Relaxed surfaces of YTe (Fm-3m)

Miller indices refer to the conventional cell with roughly a = 6.1 Å. A slab's termination, or an adsorbate's site, needn't be the most stable one. Unless it was free, the lattice is the bulk crystal's, which may come from another functional.

A (100) slab (3 Te and 3 Y atoms), relaxed in RPBE with the first 2 atoms held:
6
Lattice="4.4017 0 0 0 4.4017 0 0 0 21.5249" pbc="T T F"
Y 0 0 10.762
Te 2.201 2.201 10.762
Te 0 0 7.385
Y 2.201 2.201 7.882
Y 2.201 2.201 13.643
Te 0 0 14.14

A (100) slab with O added as an adsorbate (1 O, 6 Te and 6 Y atoms), relaxed in RPBE with the first 8 atoms held:
13
Lattice="4.4017 4.4017 0 -4.4017 4.4017 0 0 0 21.5249" pbc="T T F"
Te 0 0 6.135
Te 0 4.402 6.135
Y -2.201 2.201 6.632
Y 2.201 2.201 6.632
Y 0 0 9.512
Te -2.201 2.201 9.512
Te 2.201 2.201 9.512
Y 0 4.402 9.512
Te 0 4.859 12.518
Te 0 8.345 12.515
Y -1.649 2.199 12.814
Y 1.649 2.199 12.814
O 0 2.199 14.045

A (100) slab (6 Te and 6 Y atoms), relaxed in RPBE with the first 8 atoms held:
12
Lattice="4.4017 4.4017 0 -4.4017 4.4017 0 0 0 21.5249" pbc="T T F"
Te 0 0 6.135
Te 0 4.402 6.135
Y -2.201 2.201 6.632
Y 2.201 2.201 6.632
Y 0 0 9.512
Te -2.201 2.201 9.512
Te 2.201 2.201 9.512
Y 0 4.402 9.512
Y -2.198 2.2 12.398
Y 2.198 2.2 12.398
Te 0 4.403 12.863
Te 0 8.801 12.863
